Relaxed structures from a DFT study of these cases:
- a 2-atom Sn cluster on bare AlN(10-10)
- a single Sn adatom on bare AlN(10-10)
- a 3-atom Sn cluster on bare AlN(10-10)
- a 4-atom Sn cluster on bare AlN(10-10)

They can include metastable forms and reference structures, such as a clean host or a free molecule. Learned potentials proposed many of the starting structures, and made any amorphous part.

A slab (Al48N48Sn3), relaxed in r2SCAN+rVV10 with the first 48 atoms held:
99
Lattice="10.556 0 0 -4.6852 8.7729 0 0 0 27.4" pbc="T T F"
N 8.3 0.931 2
N 0.482 2.393 2
N 3.22 3.856 2
N 5.958 5.318 2
N -1.861 6.78 2
N 0.877 8.242 2
Al 1.306 0.851 2.201
Al 4.044 2.313 2.201
Al 6.782 3.775 2.201
Al -1.037 5.237 2.201
Al 1.701 6.699 2.201
Al 4.439 8.161 2.201
Al 6.656 0.716 2.763
N 3.024 0.928 2.84
Al -1.162 2.178 2.763
N 5.762 2.39 2.84
Al 1.576 3.64 2.763
N -2.057 3.853 2.84
Al 4.313 5.102 2.763
N 0.681 5.315 2.84
Al -3.505 6.564 2.763
N 3.419 6.777 2.84
Al -0.767 8.026 2.763
N -4.399 8.239 2.84
N 6.92 0.221 4.64
N -0.898 1.683 4.64
N 1.84 3.146 4.64
N 4.577 4.608 4.64
N -3.241 6.07 4.64
N -0.503 7.532 4.64
Al -0.01 0.019 4.68
Al 2.728 1.482 4.68
Al 5.466 2.944 4.68
Al -2.352 4.406 4.68
Al 0.386 5.868 4.68
Al 3.124 7.33 4.68
Al 5.277 0.003 5.512
N 1.644 0.218 5.535
Al 8.015 1.465 5.512
N 4.381 1.681 5.535
Al 0.197 2.927 5.512
N 7.119 3.143 5.535
Al 2.935 4.389 5.512
N -0.699 4.605 5.535
Al 5.672 5.852 5.512
N 2.039 6.067 5.535
Al -2.146 7.314 5.512
N 4.776 7.529 5.535
Al 1.37 0.737 7.34
N 8.29 0.95 7.319
Al 4.104 2.198 7.348
N 0.466 2.412 7.33
Al 6.843 3.66 7.345
N 3.21 3.877 7.327
Al -0.974 5.123 7.348
N 5.949 5.334 7.316
Al 1.76 6.583 7.339
N -1.873 6.8 7.327
Al 4.498 8.051 7.329
N 0.871 8.265 7.329
Al 6.644 0.767 8.191
N 3.006 0.952 8.223
Al 9.358 2.217 8.191
N 5.744 2.421 8.216
Al 1.558 3.674 8.183
N -2.072 3.884 8.215
Al 4.315 5.128 8.194
N 0.671 5.343 8.223
Al 7.029 6.577 8.194
N 3.418 6.797 8.203
Al -0.786 8.06 8.184
N 6.14 8.251 8.202
Al 0.035 0.01 10.011
N 6.941 0.2 10.013
N 9.663 1.655 10.013
N 1.853 3.125 10.031
N 4.595 4.597 10.019
N 7.314 6.049 10.019
Al 3.106 7.287 10.011
N -0.494 7.509 10.031
Al 2.747 1.448 10.103
Al 5.492 2.911 10.096
Al 8.217 4.366 10.096
Al 0.403 5.834 10.103
Al 5.224 0.121 10.658
Al 0.128 3.038 10.658
Al 2.888 4.504 10.668
Al -2.215 7.416 10.668
Al 7.969 1.551 10.828
N 4.789 7.506 10.828
N 1.636 0.194 10.858
N 4.393 1.661 10.859
N 7.132 3.119 10.852
N -0.689 4.585 10.859
Al 5.672 5.852 10.881
N 2.063 6.059 10.859
Sn 4.332 8.358 12.773
Sn 5.683 5.84 13.618
Sn 4.799 7.498 15.504

A slab (Al48N48Sn3, net moment 2 μB), relaxed in r2SCAN+rVV10 with the first 48 atoms held:
99
Lattice="10.556 0 0 -4.6852 8.7729 0 0 0 27.4" pbc="T T F"
N 8.3 0.931 2
N 0.482 2.393 2
N 3.22 3.856 2
N 5.958 5.318 2
N -1.861 6.78 2
N 0.877 8.242 2
Al 1.306 0.851 2.201
Al 4.044 2.313 2.201
Al 6.782 3.775 2.201
Al -1.037 5.237 2.201
Al 1.701 6.699 2.201
Al 4.439 8.161 2.201
Al 6.656 0.716 2.763
N 3.024 0.928 2.84
Al -1.162 2.178 2.763
N 5.762 2.39 2.84
Al 1.576 3.64 2.763
N -2.057 3.853 2.84
Al 4.313 5.102 2.763
N 0.681 5.315 2.84
Al -3.505 6.564 2.763
N 3.419 6.777 2.84
Al -0.767 8.026 2.763
N -4.399 8.239 2.84
N 6.92 0.221 4.64
N -0.898 1.683 4.64
N 1.84 3.146 4.64
N 4.577 4.608 4.64
N -3.241 6.07 4.64
N -0.503 7.532 4.64
Al -0.01 0.019 4.68
Al 2.728 1.482 4.68
Al 5.466 2.944 4.68
Al -2.352 4.406 4.68
Al 0.386 5.868 4.68
Al 3.124 7.33 4.68
Al 5.277 0.003 5.512
N 1.644 0.218 5.535
Al 8.015 1.465 5.512
N 4.381 1.681 5.535
Al 0.197 2.927 5.512
N 7.119 3.143 5.535
Al 2.935 4.389 5.512
N -0.699 4.605 5.535
Al 5.672 5.852 5.512
N 2.039 6.067 5.535
Al -2.146 7.314 5.512
N 4.776 7.529 5.535
Al 1.369 0.742 7.338
N 8.293 0.951 7.33
Al 4.102 2.203 7.335
N 0.48 2.418 7.327
Al 6.836 3.662 7.345
N 3.211 3.874 7.318
Al -0.976 5.119 7.345
N 5.939 5.337 7.325
Al 1.764 6.585 7.345
N -1.874 6.796 7.318
Al 4.504 8.044 7.345
N 0.863 8.262 7.323
Al 6.64 0.738 8.182
N 3.02 0.948 8.223
Al -1.174 2.217 8.181
N 5.739 2.4 8.227
Al 1.568 3.693 8.197
N 8.48 3.871 8.214
Al 4.279 5.138 8.2
N 0.666 5.346 8.208
Al -3.518 6.592 8.189
N 3.405 6.813 8.217
Al -0.787 8.041 8.186
N -4.401 8.269 8.218
N 6.927 0.202 10.034
Al 2.724 1.466 10.028
N -0.875 1.662 10.032
N 1.86 3.135 10.01
N 4.576 4.587 10.008
N 7.322 6.039 10.003
N -0.496 7.509 10.003
Al 5.494 2.941 10.058
Al 8.215 4.37 10.088
Al 0.425 5.832 10.082
Al 3.143 7.277 10.099
Al 5.866 8.748 10.061
Al 5.232 0.049 10.699
Al 7.961 1.578 10.668
Al 0.149 3.062 10.669
Al 5.615 5.947 10.675
N 1.67 0.19 10.84
N -0.696 4.598 10.834
Al -2.15 7.298 10.819
N 4.385 1.646 10.917
N 7.119 3.115 10.86
Al 2.896 4.478 10.907
N 2.045 6.059 10.857
N 4.8 7.508 10.855
Sn 3.82 2.702 12.845
Sn -2.888 8.503 13.064
Sn 2.708 1.456 15.091

A slab (Al48N48Sn3), relaxed in r2SCAN+rVV10 with the first 48 atoms held:
99
Lattice="10.556 0 0 -4.6852 8.7729 0 0 0 27.4" pbc="T T F"
N 8.3 0.931 2
N 0.482 2.393 2
N 3.22 3.856 2
N 5.958 5.318 2
N -1.861 6.78 2
N 0.877 8.242 2
Al 1.306 0.851 2.201
Al 4.044 2.313 2.201
Al 6.782 3.775 2.201
Al -1.037 5.237 2.201
Al 1.701 6.699 2.201
Al 4.439 8.161 2.201
Al 6.656 0.716 2.763
N 3.024 0.928 2.84
Al -1.162 2.178 2.763
N 5.762 2.39 2.84
Al 1.576 3.64 2.763
N -2.057 3.853 2.84
Al 4.313 5.102 2.763
N 0.681 5.315 2.84
Al -3.505 6.564 2.763
N 3.419 6.777 2.84
Al -0.767 8.026 2.763
N -4.399 8.239 2.84
N 6.92 0.221 4.64
N -0.898 1.683 4.64
N 1.84 3.146 4.64
N 4.577 4.608 4.64
N -3.241 6.07 4.64
N -0.503 7.532 4.64
Al -0.01 0.019 4.68
Al 2.728 1.482 4.68
Al 5.466 2.944 4.68
Al -2.352 4.406 4.68
Al 0.386 5.868 4.68
Al 3.124 7.33 4.68
Al 5.277 0.003 5.512
N 1.644 0.218 5.535
Al 8.015 1.465 5.512
N 4.381 1.681 5.535
Al 0.197 2.927 5.512
N 7.119 3.143 5.535
Al 2.935 4.389 5.512
N -0.699 4.605 5.535
Al 5.672 5.852 5.512
N 2.039 6.067 5.535
Al -2.146 7.314 5.512
N 4.776 7.529 5.535
Al 1.374 0.736 7.344
N 8.29 0.95 7.319
Al 4.106 2.2 7.345
N 0.476 2.416 7.323
Al 6.839 3.666 7.336
N 3.217 3.878 7.329
Al -0.977 5.123 7.345
N 5.948 5.336 7.318
Al 1.758 6.579 7.344
N -1.878 6.795 7.329
Al 4.502 8.043 7.344
N 0.861 8.26 7.323
Al 6.641 0.747 8.175
N 3.018 0.956 8.226
Al -1.179 2.207 8.175
N 5.758 2.419 8.223
Al 1.564 3.675 8.182
N 8.477 3.872 8.223
Al 4.307 5.147 8.198
N 0.661 5.335 8.226
Al 7.017 6.594 8.198
N 3.4 6.798 8.202
Al -0.79 8.056 8.183
N -4.406 8.266 8.201
N 6.917 0.185 9.99
N -0.866 1.665 9.989
N 1.864 3.125 10.03
N 4.607 4.604 10.027
N 7.302 6.044 10.027
N -0.499 7.5 10.03
Al 2.754 1.446 10.107
Al 5.455 2.919 10.058
Al -2.326 4.401 10.057
Al 0.401 5.827 10.107
Al 3.137 7.285 10.065
Al -4.665 8.756 10.065
Al 5.22 0.106 10.656
Al 8.038 1.422 10.739
Al 0.144 3.033 10.656
Al 2.891 4.51 10.669
Al -2.222 7.417 10.669
N 7.158 3.07 10.833
N 4.756 7.567 10.812
N 1.656 0.199 10.857
N 4.413 1.663 10.873
N -0.702 4.569 10.873
N 2.048 6.045 10.857
Al 5.601 5.985 10.868
Sn 7.344 2.739 12.994
Sn 5.979 5.281 13.503
Sn 6.757 3.842 15.598

A slab (Al48N48Sn3), relaxed in PBEsol with the first 48 atoms held:
99
Lattice="10.556 0 0 -4.6852 8.7729 0 0 0 27.4" pbc="T T F"
N 8.3 0.931 2
N 0.482 2.393 2
N 3.22 3.856 2
N 5.958 5.318 2
N -1.861 6.78 2
N 0.877 8.242 2
Al 1.306 0.851 2.201
Al 4.044 2.313 2.201
Al 6.782 3.775 2.201
Al -1.037 5.237 2.201
Al 1.701 6.699 2.201
Al 4.439 8.161 2.201
Al 6.656 0.716 2.763
N 3.024 0.928 2.84
Al -1.162 2.178 2.763
N 5.762 2.39 2.84
Al 1.576 3.64 2.763
N -2.057 3.853 2.84
Al 4.313 5.102 2.763
N 0.681 5.315 2.84
Al -3.505 6.564 2.763
N 3.419 6.777 2.84
Al -0.767 8.026 2.763
N -4.399 8.239 2.84
N 6.92 0.221 4.64
N -0.898 1.683 4.64
N 1.84 3.146 4.64
N 4.577 4.608 4.64
N -3.241 6.07 4.64
N -0.503 7.532 4.64
Al -0.01 0.019 4.68
Al 2.728 1.482 4.68
Al 5.466 2.944 4.68
Al -2.352 4.406 4.68
Al 0.386 5.868 4.68
Al 3.124 7.33 4.68
Al 5.277 0.003 5.512
N 1.644 0.218 5.535
Al 8.015 1.465 5.512
N 4.381 1.681 5.535
Al 0.197 2.927 5.512
N 7.119 3.143 5.535
Al 2.935 4.389 5.512
N -0.699 4.605 5.535
Al 5.672 5.852 5.512
N 2.039 6.067 5.535
Al -2.146 7.314 5.512
N 4.776 7.529 5.535
N 8.289 0.951 7.329
Al 4.102 2.203 7.343
N 0.492 2.425 7.333
Al 6.837 3.671 7.337
N 3.216 3.88 7.322
Al -0.978 5.127 7.343
N 5.945 5.341 7.318
N -1.879 6.797 7.322
N 0.845 8.252 7.333
Al 1.379 0.739 7.354
Al 1.753 6.577 7.354
Al 4.503 8.041 7.351
Al 6.638 0.72 8.179
Al -1.156 2.195 8.179
N 5.76 2.4 8.228
Al 1.589 3.682 8.225
N 8.492 3.86 8.228
Al 4.29 5.152 8.208
Al 7.022 6.611 8.208
N 3.39 6.815 8.221
Al -0.81 8.039 8.225
N -4.415 8.284 8.221
N 3.028 0.962 8.251
N 0.65 5.33 8.251
N 6.922 0.184 10.031
N -0.869 1.661 10.031
Al 5.457 2.945 10.023
Al -2.348 4.414 10.022
N 4.587 4.604 9.988
N 7.312 6.06 9.988
Al 2.718 1.431 10.103
N 1.881 3.143 10.056
Al 0.434 5.848 10.103
Al 3.155 7.251 10.108
N -0.524 7.496 10.056
Al -4.646 8.722 10.108
Al 5.225 0.049 10.706
Al 7.99 1.512 10.663
Al 0.188 2.996 10.706
Al 5.63 5.931 10.848
N 1.66 0.202 10.906
N 4.422 1.665 10.936
N 7.141 3.101 10.874
N -0.709 4.562 10.936
N 2.043 6.044 10.906
N 4.783 7.518 10.878
Al 2.95 4.473 10.955
Al -2.223 7.348 10.955
Sn 6.653 4.016 12.851
Sn 4.082 2.672 12.963
Sn -1.357 5.405 12.963

A slab (Al48N48Sn3), relaxed in rev-vdW-DF2 with the first 48 atoms held:
99
Lattice="10.556 0 0 -4.6852 8.7729 0 0 0 27.4" pbc="T T F"
N 8.3 0.931 2
N 0.482 2.393 2
N 3.22 3.856 2
N 5.958 5.318 2
N -1.861 6.78 2
N 0.877 8.242 2
Al 1.306 0.851 2.201
Al 4.044 2.313 2.201
Al 6.782 3.775 2.201
Al -1.037 5.237 2.201
Al 1.701 6.699 2.201
Al 4.439 8.161 2.201
Al 6.656 0.716 2.763
N 3.024 0.928 2.84
Al -1.162 2.178 2.763
N 5.762 2.39 2.84
Al 1.576 3.64 2.763
N -2.057 3.853 2.84
Al 4.313 5.102 2.763
N 0.681 5.315 2.84
Al -3.505 6.564 2.763
N 3.419 6.777 2.84
Al -0.767 8.026 2.763
N -4.399 8.239 2.84
N 6.92 0.221 4.64
N -0.898 1.683 4.64
N 1.84 3.146 4.64
N 4.577 4.608 4.64
N -3.241 6.07 4.64
N -0.503 7.532 4.64
Al -0.01 0.019 4.68
Al 2.728 1.482 4.68
Al 5.466 2.944 4.68
Al -2.352 4.406 4.68
Al 0.386 5.868 4.68
Al 3.124 7.33 4.68
Al 5.277 0.003 5.512
N 1.644 0.218 5.535
Al 8.015 1.465 5.512
N 4.381 1.681 5.535
Al 0.197 2.927 5.512
N 7.119 3.143 5.535
Al 2.935 4.389 5.512
N -0.699 4.605 5.535
Al 5.672 5.852 5.512
N 2.039 6.067 5.535
Al -2.146 7.314 5.512
N 4.776 7.529 5.535
N 8.29 0.951 7.334
Al 4.103 2.202 7.349
N 0.489 2.424 7.338
Al 6.837 3.671 7.344
N 3.216 3.88 7.328
Al -0.977 5.126 7.349
N 5.944 5.342 7.326
N -1.879 6.797 7.328
N 0.848 8.253 7.338
Al 1.377 0.737 7.36
Al 1.756 6.577 7.36
Al 4.503 8.04 7.358
Al 6.639 0.722 8.193
Al -1.158 2.196 8.193
N 5.759 2.402 8.241
Al 1.587 3.68 8.236
N 8.491 3.862 8.241
Al 4.291 5.149 8.224
Al 7.025 6.608 8.224
N 3.392 6.813 8.236
Al -0.807 8.039 8.236
N -4.414 8.282 8.235
N 3.026 0.961 8.259
N 0.652 5.331 8.258
N 6.922 0.188 10.049
N -0.872 1.663 10.049
Al 5.459 2.942 10.044
Al -2.347 4.411 10.044
N 4.587 4.602 10.014
N 7.314 6.059 10.014
Al 2.72 1.43 10.115
N 1.88 3.142 10.07
Al 0.433 5.847 10.115
Al 3.151 7.255 10.127
N -0.523 7.496 10.07
Al -4.648 8.727 10.127
Al 5.228 0.043 10.74
Al 7.991 1.51 10.704
Al 0.191 2.99 10.74
N 1.662 0.202 10.922
N 7.141 3.103 10.903
Al 5.629 5.933 10.87
N 2.042 6.043 10.922
N 4.781 7.52 10.897
N 4.421 1.661 10.95
Al 2.945 4.469 10.983
N -0.704 4.561 10.95
Al -2.218 7.348 10.984
Sn 6.662 4.003 12.925
Sn 4.055 2.635 13.026
Sn -1.308 5.407 13.026

A slab (Al48N48Sn3), relaxed in PBEsol with the first 48 atoms held:
99
Lattice="10.556 0 0 -4.6852 8.7729 0 0 0 27.4" pbc="T T F"
N 8.3 0.931 2
N 0.482 2.393 2
N 3.22 3.856 2
N 5.958 5.318 2
N -1.861 6.78 2
N 0.877 8.242 2
Al 1.306 0.851 2.201
Al 4.044 2.313 2.201
Al 6.782 3.775 2.201
Al -1.037 5.237 2.201
Al 1.701 6.699 2.201
Al 4.439 8.161 2.201
Al 6.656 0.716 2.763
N 3.024 0.928 2.84
Al -1.162 2.178 2.763
N 5.762 2.39 2.84
Al 1.576 3.64 2.763
N -2.057 3.853 2.84
Al 4.313 5.102 2.763
N 0.681 5.315 2.84
Al -3.505 6.564 2.763
N 3.419 6.777 2.84
Al -0.767 8.026 2.763
N -4.399 8.239 2.84
N 6.92 0.221 4.64
N -0.898 1.683 4.64
N 1.84 3.146 4.64
N 4.577 4.608 4.64
N -3.241 6.07 4.64
N -0.503 7.532 4.64
Al -0.01 0.019 4.68
Al 2.728 1.482 4.68
Al 5.466 2.944 4.68
Al -2.352 4.406 4.68
Al 0.386 5.868 4.68
Al 3.124 7.33 4.68
Al 5.277 0.003 5.512
N 1.644 0.218 5.535
Al 8.015 1.465 5.512
N 4.381 1.681 5.535
Al 0.197 2.927 5.512
N 7.119 3.143 5.535
Al 2.935 4.389 5.512
N -0.699 4.605 5.535
Al 5.672 5.852 5.512
N 2.039 6.067 5.535
Al -2.146 7.314 5.512
N 4.776 7.529 5.535
Al 1.37 0.736 7.346
N 8.289 0.951 7.324
N 0.465 2.412 7.334
N 3.21 3.878 7.331
N 5.948 5.335 7.319
Al 1.761 6.583 7.346
N -1.874 6.801 7.331
Al 4.498 8.05 7.335
N 0.871 8.267 7.334
Al 4.104 2.197 7.354
Al 6.843 3.659 7.351
Al -0.974 5.122 7.354
Al 6.644 0.766 8.203
N 3.005 0.953 8.238
Al 9.359 2.216 8.203
N 5.743 2.422 8.231
Al 1.559 3.673 8.195
N -2.073 3.886 8.23
Al 4.315 5.126 8.205
N 0.671 5.345 8.238
Al 7.03 6.576 8.205
N 3.418 6.798 8.216
Al -0.785 8.059 8.195
N 6.139 8.252 8.216
Al 0.036 0.008 10.028
N 6.944 0.203 10.027
N 9.66 1.654 10.027
N 1.854 3.125 10.044
N 4.597 4.597 10.031
N 7.313 6.048 10.031
Al 3.108 7.286 10.028
N -0.494 7.509 10.044
Al 2.748 1.446 10.119
Al 5.493 2.909 10.111
Al 8.218 4.364 10.111
Al 0.404 5.832 10.119
Al 5.223 0.124 10.673
Al 0.126 3.039 10.673
Al 2.888 4.507 10.686
Al -2.218 7.418 10.685
N 1.633 0.201 10.895
Al 7.967 1.555 10.851
N 4.389 1.667 10.895
N 7.126 3.129 10.89
N -0.692 4.591 10.895
Al 5.675 5.847 10.905
N 2.059 6.066 10.895
N 4.791 7.503 10.851
Sn 4.325 8.374 12.787
Sn 5.669 5.859 13.638
Sn 4.781 7.524 15.52

A slab (Al48N48Sn3), relaxed in rev-vdW-DF2 with the first 48 atoms held:
99
Lattice="10.556 0 0 -4.6852 8.7729 0 0 0 27.4" pbc="T T F"
N 8.3 0.931 2
N 0.482 2.393 2
N 3.22 3.856 2
N 5.958 5.318 2
N -1.861 6.78 2
N 0.877 8.242 2
Al 1.306 0.851 2.201
Al 4.044 2.313 2.201
Al 6.782 3.775 2.201
Al -1.037 5.237 2.201
Al 1.701 6.699 2.201
Al 4.439 8.161 2.201
Al 6.656 0.716 2.763
N 3.024 0.928 2.84
Al -1.162 2.178 2.763
N 5.762 2.39 2.84
Al 1.576 3.64 2.763
N -2.057 3.853 2.84
Al 4.313 5.102 2.763
N 0.681 5.315 2.84
Al -3.505 6.564 2.763
N 3.419 6.777 2.84
Al -0.767 8.026 2.763
N -4.399 8.239 2.84
N 6.92 0.221 4.64
N -0.898 1.683 4.64
N 1.84 3.146 4.64
N 4.577 4.608 4.64
N -3.241 6.07 4.64
N -0.503 7.532 4.64
Al -0.01 0.019 4.68
Al 2.728 1.482 4.68
Al 5.466 2.944 4.68
Al -2.352 4.406 4.68
Al 0.386 5.868 4.68
Al 3.124 7.33 4.68
Al 5.277 0.003 5.512
N 1.644 0.218 5.535
Al 8.015 1.465 5.512
N 4.381 1.681 5.535
Al 0.197 2.927 5.512
N 7.119 3.143 5.535
Al 2.935 4.389 5.512
N -0.699 4.605 5.535
Al 5.672 5.852 5.512
N 2.039 6.067 5.535
Al -2.146 7.314 5.512
N 4.776 7.529 5.535
N 8.29 0.951 7.33
N 0.466 2.413 7.34
N 3.209 3.879 7.337
N 5.948 5.335 7.326
N -1.874 6.802 7.337
Al 4.499 8.049 7.342
N 0.87 8.267 7.34
Al 1.37 0.736 7.353
Al 4.104 2.197 7.361
Al 6.844 3.658 7.358
Al -0.974 5.122 7.36
Al 1.761 6.582 7.353
Al 6.644 0.763 8.215
Al 9.36 2.214 8.215
N 5.743 2.421 8.243
Al 1.559 3.673 8.207
N -2.072 3.885 8.243
Al 4.314 5.126 8.217
Al 7.03 6.577 8.217
N 3.416 6.8 8.23
Al -0.785 8.058 8.207
N 6.139 8.254 8.23
N 3.005 0.953 8.251
N 0.67 5.344 8.251
Al 0.034 0.003 10.05
N 6.944 0.2 10.045
N 9.662 1.652 10.045
N 4.595 4.594 10.047
N 7.316 6.047 10.047
Al 2.748 1.445 10.139
Al 5.493 2.909 10.13
N 1.854 3.124 10.061
Al 8.218 4.364 10.13
Al 0.405 5.831 10.139
Al 3.114 7.285 10.05
N -0.493 7.508 10.061
Al 5.228 0.115 10.711
Al 0.131 3.031 10.711
Al 2.891 4.5 10.721
Al -2.213 7.412 10.721
N 1.634 0.197 10.914
Al 7.969 1.551 10.876
N 4.392 1.662 10.915
N 7.128 3.126 10.908
N -0.69 4.586 10.915
Al 5.677 5.844 10.927
N 2.062 6.063 10.915
N 4.791 7.502 10.885
Sn 4.327 8.371 12.85
Sn 5.699 5.804 13.674
Sn 4.811 7.465 15.603

A slab (Al48N48Sn4), relaxed in r2SCAN+rVV10 with the first 48 atoms held:
100
Lattice="10.556 0 0 -4.6852 8.7729 0 0 0 27.4" pbc="T T F"
N 8.3 0.931 2
N 0.482 2.393 2
N 3.22 3.856 2
N 5.958 5.318 2
N -1.861 6.78 2
N 0.877 8.242 2
Al 1.306 0.851 2.201
Al 4.044 2.313 2.201
Al 6.782 3.775 2.201
Al -1.037 5.237 2.201
Al 1.701 6.699 2.201
Al 4.439 8.161 2.201
Al 6.656 0.716 2.763
N 3.024 0.928 2.84
Al -1.162 2.178 2.763
N 5.762 2.39 2.84
Al 1.576 3.64 2.763
N -2.057 3.853 2.84
Al 4.313 5.102 2.763
N 0.681 5.315 2.84
Al -3.505 6.564 2.763
N 3.419 6.777 2.84
Al -0.767 8.026 2.763
N -4.399 8.239 2.84
N 6.92 0.221 4.64
N -0.898 1.683 4.64
N 1.84 3.146 4.64
N 4.577 4.608 4.64
N -3.241 6.07 4.64
N -0.503 7.532 4.64
Al -0.01 0.019 4.68
Al 2.728 1.482 4.68
Al 5.466 2.944 4.68
Al -2.352 4.406 4.68
Al 0.386 5.868 4.68
Al 3.124 7.33 4.68
Al 5.277 0.003 5.512
N 1.644 0.218 5.535
Al 8.015 1.465 5.512
N 4.381 1.681 5.535
Al 0.197 2.927 5.512
N 7.119 3.143 5.535
Al 2.935 4.389 5.512
N -0.699 4.605 5.535
Al 5.672 5.852 5.512
N 2.039 6.067 5.535
Al -2.146 7.314 5.512
N 4.776 7.529 5.535
Al 1.361 0.74 7.335
N 8.287 0.954 7.319
N 0.46 2.406 7.317
Al 6.849 3.66 7.348
N 3.198 3.869 7.33
Al -0.975 5.129 7.334
N 5.959 5.344 7.33
Al 1.756 6.595 7.328
N -1.859 6.805 7.317
Al 4.498 8.058 7.331
N 0.864 8.266 7.319
Al 4.101 2.192 7.351
Al 6.629 0.766 8.2
N 2.987 0.953 8.229
Al 9.369 2.214 8.214
N 5.739 2.432 8.217
Al 1.54 3.642 8.201
N -2.058 3.894 8.223
Al 4.309 5.111 8.17
N 0.68 5.332 8.217
Al -3.486 6.595 8.202
N 3.415 6.784 8.207
Al -0.785 8.069 8.215
N 6.146 8.252 8.223
Al 0.008 0.021 10.017
N 6.922 0.216 9.979
N -0.895 1.675 10.001
N 1.821 3.116 10.03
N 4.589 4.585 10.031
Al 0.373 5.862 10.005
N -3.207 6.068 10.032
Al 3.117 7.342 9.985
N -0.501 7.529 10
Al 2.762 1.442 10.081
Al 5.503 2.874 10.106
Al 8.213 4.355 10.068
Al 2.886 4.438 10.665
Al 5.659 5.915 10.67
Al 5.247 0.073 10.874
N 1.627 0.181 10.938
Al 7.976 1.523 10.873
N 4.379 1.656 10.864
N 7.144 3.126 10.862
N -0.663 4.599 10.895
N 2.063 6.047 10.86
N 4.778 7.493 10.86
Al 0.161 2.922 10.967
Al -2.114 7.328 10.978
Sn 1.625 7.006 12.845
Sn -0.989 5.47 12.942
Sn 4.23 8.357 12.857
Sn 1.017 1.012 12.95

A slab (Al48N48Sn4), relaxed in r2SCAN+rVV10 with the first 48 atoms held:
100
Lattice="10.556 0 0 -4.6852 8.7729 0 0 0 27.4" pbc="T T F"
N 8.3 0.931 2
N 0.482 2.393 2
N 3.22 3.856 2
N 5.958 5.318 2
N -1.861 6.78 2
N 0.877 8.242 2
Al 1.306 0.851 2.201
Al 4.044 2.313 2.201
Al 6.782 3.775 2.201
Al -1.037 5.237 2.201
Al 1.701 6.699 2.201
Al 4.439 8.161 2.201
Al 6.656 0.716 2.763
N 3.024 0.928 2.84
Al -1.162 2.178 2.763
N 5.762 2.39 2.84
Al 1.576 3.64 2.763
N -2.057 3.853 2.84
Al 4.313 5.102 2.763
N 0.681 5.315 2.84
Al -3.505 6.564 2.763
N 3.419 6.777 2.84
Al -0.767 8.026 2.763
N -4.399 8.239 2.84
N 6.92 0.221 4.64
N -0.898 1.683 4.64
N 1.84 3.146 4.64
N 4.577 4.608 4.64
N -3.241 6.07 4.64
N -0.503 7.532 4.64
Al -0.01 0.019 4.68
Al 2.728 1.482 4.68
Al 5.466 2.944 4.68
Al -2.352 4.406 4.68
Al 0.386 5.868 4.68
Al 3.124 7.33 4.68
Al 5.277 0.003 5.512
N 1.644 0.218 5.535
Al 8.015 1.465 5.512
N 4.381 1.681 5.535
Al 0.197 2.927 5.512
N 7.119 3.143 5.535
Al 2.935 4.389 5.512
N -0.699 4.605 5.535
Al 5.672 5.852 5.512
N 2.039 6.067 5.535
Al -2.146 7.314 5.512
N 4.776 7.529 5.535
Al 1.361 0.74 7.335
N 8.287 0.955 7.319
Al 4.101 2.193 7.35
N 0.46 2.406 7.316
Al 6.849 3.661 7.35
N 3.197 3.87 7.329
Al -0.976 5.13 7.334
N 5.958 5.344 7.328
Al 1.755 6.595 7.33
N -1.859 6.805 7.316
Al 4.496 8.059 7.33
N 0.865 8.266 7.319
Al 6.629 0.766 8.203
N 2.988 0.952 8.226
Al 9.369 2.214 8.214
N 5.739 2.432 8.217
Al 1.541 3.643 8.199
N -2.056 3.895 8.226
Al 4.308 5.112 8.17
N 0.677 5.331 8.22
Al -3.488 6.595 8.199
N 3.415 6.785 8.208
Al -0.784 8.067 8.214
N 6.145 8.251 8.221
Al 0.007 0.022 10.014
N 6.923 0.216 9.983
N -0.895 1.677 9.999
N 1.823 3.116 10.025
N 4.589 4.586 10.03
Al 0.375 5.856 10.014
N -3.207 6.067 10.024
Al 3.118 7.341 9.988
N -0.5 7.525 10
Al 2.766 1.444 10.075
Al 5.503 2.874 10.106
Al 8.215 4.354 10.074
Al 2.888 4.435 10.668
Al 5.661 5.915 10.668
Al 5.248 0.072 10.878
N 1.631 0.182 10.926
Al 7.975 1.529 10.877
N 4.38 1.656 10.864
N 7.14 3.131 10.864
N -0.662 4.594 10.926
N 2.065 6.044 10.861
N 4.781 7.494 10.861
Al 0.169 2.916 10.959
Al -2.121 7.33 10.959
Sn 1.615 7.006 12.84
Sn 4.231 8.402 12.841
Sn 1.047 1.001 12.943
Sn -1.021 5.538 12.941
